Relaxed surfaces of Al3Cu4Te7 (Imm2)

Miller indices refer to the conventional cell with roughly a = 29.7 Å, b = 4.2 Å, c = 6.1 Å. A slab's termination, or an adsorbate's site, needn't be the most stable one. Unless it was free, the lattice is the bulk crystal's, which may come from another functional.

A (100) slab (3 Al, 4 Cu and 7 Te atoms), relaxed in RPBE:
14
Lattice="4.292 0 0 0 6.1834 0 0 0 27.3527" pbc="T T F"
Te 2.146 4.56 7.013
Cu 0 5.762 7.716
Al 2.146 3.209 9.247
Te 0 1.568 9.354
Cu 0 0.064 11.499
Te 2.146 4.737 11.501
Te 0 1.53 13.676
Al 2.146 3.157 13.676
Cu 0 0.064 15.854
Te 2.146 4.737 15.852
Te 0 1.568 17.999
Al 2.146 3.209 18.106
Cu 0 5.762 19.637
Te 2.146 4.56 20.34

A (100) slab with H added as an adsorbate (6 Al, 8 Cu, 1 H and 14 Te atoms), relaxed in RPBE with the first 20 atoms held:
29
Lattice="4.292 6.1834 0 -4.292 6.1834 0 0 0 27.3527" pbc="T T F"
Te -2.146 4.56 5.763
Te 2.146 4.56 5.763
Cu 0 5.762 6.466
Cu 0 11.946 6.466
Al -2.146 3.209 7.997
Al 2.146 3.209 7.997
Te 0 1.568 8.104
Te 0 7.751 8.104
Cu 0 0.064 10.249
Cu 0 6.248 10.249
Te -2.146 4.737 10.251
Te 2.146 4.737 10.251
Te 0 1.53 12.426
Al -2.146 3.157 12.426
Al 2.146 3.157 12.426
Te 0 7.713 12.426
Cu 0 0.064 14.604
Te -2.146 4.737 14.602
Te 2.146 4.737 14.602
Cu 0 6.248 14.604
Al 2.146 3.126 16.712
Te -0.012 1.56 16.771
Te 0.012 7.743 16.771
Al -2.146 3.257 16.888
Cu -0.236 5.82 18.424
Cu 0.236 12.004 18.424
Te 2.146 4.86 18.813
Te -2.146 4.414 19.243
H 2.146 3.592 19.932

A (100) slab with H added as an adsorbate (6 Al, 8 Cu, 1 H and 14 Te atoms), relaxed in RPBE with the first 20 atoms held:
29
Lattice="4.292 6.1834 0 -4.292 6.1834 0 0 0 27.3527" pbc="T T F"
Te -2.146 4.56 5.763
Te 2.146 4.56 5.763
Cu 0 5.762 6.466
Cu 0 11.946 6.466
Al -2.146 3.209 7.997
Al 2.146 3.209 7.997
Te 0 1.568 8.104
Te 0 7.751 8.104
Cu 0 0.064 10.249
Cu 0 6.248 10.249
Te -2.146 4.737 10.251
Te 2.146 4.737 10.251
Te 0 1.53 12.426
Al -2.146 3.157 12.426
Al 2.146 3.157 12.426
Te 0 7.713 12.426
Cu 0 0.064 14.604
Te -2.146 4.737 14.602
Te 2.146 4.737 14.602
Cu 0 6.248 14.604
Te -0.042 7.815 16.676
Te -0.019 1.551 16.776
Al -2.157 3.175 16.778
Al 2.073 3.26 16.888
Cu 0.668 6.085 18.316
Cu -0.091 11.953 18.41
H -0.883 5.415 18.76
Te -2.324 4.445 19.121
Te 2.208 4.4 19.249

A (100) slab with CO added as an adsorbate (6 Al, 1 C, 8 Cu, 1 O and 14 Te atoms), relaxed in RPBE with the first 20 atoms held:
30
Lattice="4.292 6.1834 0 -4.292 6.1834 0 0 0 27.3527" pbc="T T F"
Te -2.146 4.56 5.763
Te 2.146 4.56 5.763
Cu 0 5.762 6.466
Cu 0 11.946 6.466
Al -2.146 3.209 7.997
Al 2.146 3.209 7.997
Te 0 1.568 8.104
Te 0 7.751 8.104
Cu 0 0.064 10.249
Cu 0 6.248 10.249
Te -2.146 4.737 10.251
Te 2.146 4.737 10.251
Te 0 1.53 12.426
Al -2.146 3.157 12.426
Al 2.146 3.157 12.426
Te 0 7.713 12.426
Cu 0 0.064 14.604
Te -2.146 4.737 14.602
Te 2.146 4.737 14.602
Cu 0 6.248 14.604
Te -0.001 7.749 16.748
Te -0.002 1.522 16.795
Al -2.13 3.198 16.848
Al 2.126 3.196 16.847
Cu -0.002 5.751 18.402
Cu -0.003 0.016 19.018
Te -2.181 4.591 19.052
Te 2.175 4.588 19.052
C -0.02 1 20.619
O -0.038 1.508 21.648

A (100) slab (6 Al, 8 Cu and 14 Te atoms), relaxed in RPBE with the first 20 atoms held:
28
Lattice="4.292 6.1834 0 -4.292 6.1834 0 0 0 27.3527" pbc="T T F"
Te -2.146 4.56 5.763
Te 2.146 4.56 5.763
Cu 0 5.762 6.466
Cu 0 11.946 6.466
Al -2.146 3.209 7.997
Al 2.146 3.209 7.997
Te 0 1.568 8.104
Te 0 7.751 8.104
Cu 0 0.064 10.249
Cu 0 6.248 10.249
Te -2.146 4.737 10.251
Te 2.146 4.737 10.251
Te 0 1.53 12.426
Al -2.146 3.157 12.426
Al 2.146 3.157 12.426
Te 0 7.713 12.426
Cu 0 0.064 14.604
Te -2.146 4.737 14.602
Te 2.146 4.737 14.602
Cu 0 6.248 14.604
Te 0 1.567 16.754
Te 0 7.751 16.752
Al -2.146 3.213 16.859
Al 2.146 3.213 16.859
Cu 0 5.765 18.394
Cu -0.001 11.956 18.407
Te -2.146 4.561 19.098
Te 2.145 4.561 19.098
